Relaxed structures: I4/m Ti5Te4(110) on Fm-3m Cu(110)

3 cells of Ti5Te4(110) on 9 of Cu(110), with [1-11] along [1-10]; the film is strained by +2.8% and −2.0% in the plane and −0.1% along its normal. The learned potential PET-MAD placed the film on the substrate, for up to three pairs of terminations. DFT then relaxed up to 6 Å on each side of the interface, with the rest of the substrate held and the rest of the film rigid, and the same atoms of each slab alone.

The interface (90 Cu, 24 Te and 30 Ti atoms), relaxed in r2SCAN+rVV10:
144
Lattice="-7.5718 0 0 -2.5239 -10.7081 0 0 0 38.4" pbc="T T F"
Cu -8.83 -8.925 6.715
Cu -6.306 -8.925 6.715
Cu -3.782 -8.925 6.715
Cu -8.83 -5.356 6.715
Cu -6.306 -5.356 6.715
Cu -3.782 -5.356 6.715
Cu -6.306 -1.787 6.715
Cu -3.782 -1.787 6.715
Cu -1.258 -1.787 6.715
Cu -7.568 -7.141 7.85
Cu -5.044 -7.141 7.85
Cu -2.52 -7.141 7.85
Cu -7.568 -3.571 7.85
Cu -5.044 -3.571 7.85
Cu -2.52 -3.571 7.85
Cu -7.568 -0.002 7.85
Cu -5.044 -0.002 7.85
Cu -2.52 -0.002 7.85
Cu -8.829 -8.923 9.148
Cu -6.305 -8.923 9.148
Cu -3.781 -8.923 9.148
Cu -8.829 -5.354 9.148
Cu -6.305 -5.354 9.148
Cu -3.781 -5.354 9.148
Cu -6.305 -1.784 9.148
Cu -3.781 -1.784 9.148
Cu -1.257 -1.784 9.148
Cu -7.57 -7.139 10.383
Cu -5.046 -7.139 10.383
Cu -2.523 -7.139 10.383
Cu -7.57 -3.57 10.383
Cu -5.046 -3.57 10.383
Cu -2.523 -3.57 10.383
Cu -7.57 0 10.383
Cu -5.046 0 10.383
Cu -2.523 0 10.383
Cu -8.834 -8.924 11.621
Cu -6.31 -8.924 11.621
Cu -3.786 -8.924 11.621
Cu -6.31 -5.354 11.621
Cu -3.786 -5.354 11.621
Cu -1.262 -5.354 11.621
Cu -6.31 -1.785 11.621
Cu -3.786 -1.785 11.621
Cu -1.262 -1.785 11.621
Cu -7.571 -10.703 12.895
Cu -5.056 -10.703 12.897
Cu -7.568 -7.139 12.885
Cu -5.049 -7.136 12.903
Cu -2.525 -7.138 12.871
Cu -7.57 -3.573 12.873
Cu -5.047 -3.567 12.897
Cu -2.529 -3.567 12.886
Cu 0 -0.001 12.864
Cu -8.825 -8.92 14.125
Cu -3.797 -8.919 14.118
Cu -8.832 -5.352 14.115
Cu -3.793 -5.354 14.138
Cu -6.303 -1.781 14.133
Cu -1.273 -1.78 14.108
Cu -6.311 -8.913 14.17
Cu -6.304 -5.351 14.154
Cu -3.796 -1.781 14.151
Cu -10.091 -10.699 15.325
Cu -2.522 -7.14 15.343
Cu -7.567 -10.703 15.421
Cu -5.073 -10.702 15.421
Cu -7.569 -7.121 15.393
Cu -7.569 -3.551 15.35
Cu -5.05 -3.576 15.429
Cu -2.534 -3.567 15.384
Cu -5.06 -7.132 15.451
Cu -3.824 -8.932 16.627
Cu -1.277 -5.316 16.616
Cu -1.259 -1.756 16.598
Cu -8.8 -8.912 16.66
Cu -6.334 -5.329 16.73
Cu -3.826 -5.341 16.68
Cu -6.246 -1.791 16.681
Cu -3.775 -1.802 16.702
Cu -6.334 -8.907 16.76
Cu -2.628 -7.167 17.708
Cu -7.492 -0.027 17.695
Cu -2.528 -3.554 17.82
Cu -7.538 -3.511 17.772
Cu -5.011 -10.694 17.892
Cu -7.655 -7.078 17.855
Cu -4.979 -0.035 17.93
Cu -5.158 -7.093 17.963
Cu -5.056 -3.582 17.984
Ti -7.818 -8.828 19.849
Ti -6.911 -5.215 19.787
Ti -6.163 -1.674 19.793
Te -1.821 -6.482 19.941
Te -1.089 -2.931 19.937
Te -2.783 -10.061 20
Te -3.8 -0.358 20.527
Te -5.437 -7.479 20.586
Te -4.614 -3.905 20.582
Ti -3.014 -8.097 21.825
Ti -2.194 -4.557 21.821
Ti -1.397 -0.995 21.824
Ti -8.667 -10.487 22.197
Ti -7.817 -6.924 22.206
Ti -6.995 -3.348 22.189
Ti -6.016 -9.27 22.624
Ti -5.146 -5.677 22.641
Ti -4.32 -2.095 22.628
Te -3.521 -9.892 23.826
Te -2.676 -6.32 23.849
Te -1.842 -2.758 23.842
Ti -8.708 -8.583 24.399
Ti -7.867 -5.013 24.399
Ti -7.025 -1.444 24.399
Te -6.269 -7.295 24.61
Te -5.428 -3.725 24.61
Te -4.586 -0.156 24.61
Te -2.245 -8.316 26.931
Te -1.404 -4.746 26.931
Te -0.563 -1.177 26.931
Ti -8.221 -10.595 27.146
Ti -7.38 -7.025 27.146
Ti -6.538 -3.456 27.146
Te -5.811 -9.292 27.751
Te -4.97 -5.723 27.751
Te -4.128 -2.153 27.751
Ti -3.352 -9.936 28.899
Ti -2.51 -6.367 28.899
Ti -1.669 -2.798 28.899
Ti -8.21 -8.706 29.28
Ti -7.369 -5.137 29.28
Ti -6.528 -1.567 29.28
Ti -5.516 -7.477 29.824
Ti -4.675 -3.908 29.824
Ti -3.834 -0.338 29.824
Te -3.076 -8.12 30.99
Te -2.234 -4.551 30.99
Te -1.393 -0.981 30.99
Ti -9.067 -10.388 31.22
Ti -8.226 -6.818 31.22
Ti -7.385 -3.249 31.22
Te -6.699 -9.076 31.773
Te -5.858 -5.506 31.773
Te -5.016 -1.937 31.773

The strained slab of I4/m Ti5Te4(110) alone (24 Te and 30 Ti atoms), relaxed in r2SCAN+rVV10:
54
Lattice="-7.5718 0 0 -2.5239 -10.7081 0 0 0 25.6" pbc="T T F"
Te -2.644 -10.098 6.816
Te -1.803 -6.528 6.816
Te -0.962 -2.959 6.816
Ti -7.854 -8.777 7.382
Ti -7.013 -5.208 7.382
Ti -6.171 -1.639 7.381
Te -5.449 -7.471 7.583
Te -4.608 -3.902 7.583
Te -3.767 -0.333 7.583
Ti -3.047 -8.113 8.755
Ti -2.206 -4.543 8.755
Ti -1.365 -0.974 8.755
Ti -8.695 -10.459 9.292
Ti -7.853 -6.889 9.292
Ti -7.012 -3.32 9.292
Ti -5.966 -9.234 9.668
Ti -5.124 -5.664 9.668
Ti -4.283 -2.095 9.668
Te -3.523 -9.879 10.812
Te -2.682 -6.309 10.812
Te -1.841 -2.74 10.812
Ti -8.7 -8.569 11.429
Ti -7.859 -4.999 11.429
Ti -7.017 -1.43 11.429
Te -6.261 -7.281 11.639
Te -5.42 -3.711 11.639
Te -4.578 -0.142 11.639
Te -2.237 -8.302 13.961
Te -1.396 -4.732 13.961
Te -0.555 -1.163 13.961
Ti -8.213 -10.58 14.176
Ti -7.372 -7.011 14.176
Ti -6.531 -3.442 14.176
Te -5.803 -9.278 14.78
Te -4.962 -5.709 14.78
Te -4.12 -2.139 14.78
Ti -3.344 -9.922 15.929
Ti -2.503 -6.353 15.929
Ti -1.661 -2.784 15.929
Ti -8.202 -8.692 16.31
Ti -7.361 -5.123 16.31
Ti -6.52 -1.553 16.31
Ti -5.508 -7.463 16.854
Ti -4.667 -3.894 16.854
Ti -3.826 -0.324 16.854
Te -3.068 -8.106 18.019
Te -2.226 -4.536 18.019
Te -1.385 -0.967 18.019
Ti -9.059 -10.374 18.25
Ti -8.218 -6.804 18.25
Ti -7.377 -3.235 18.25
Te -6.691 -9.062 18.803
Te -5.85 -5.492 18.803
Te -5.008 -1.923 18.803
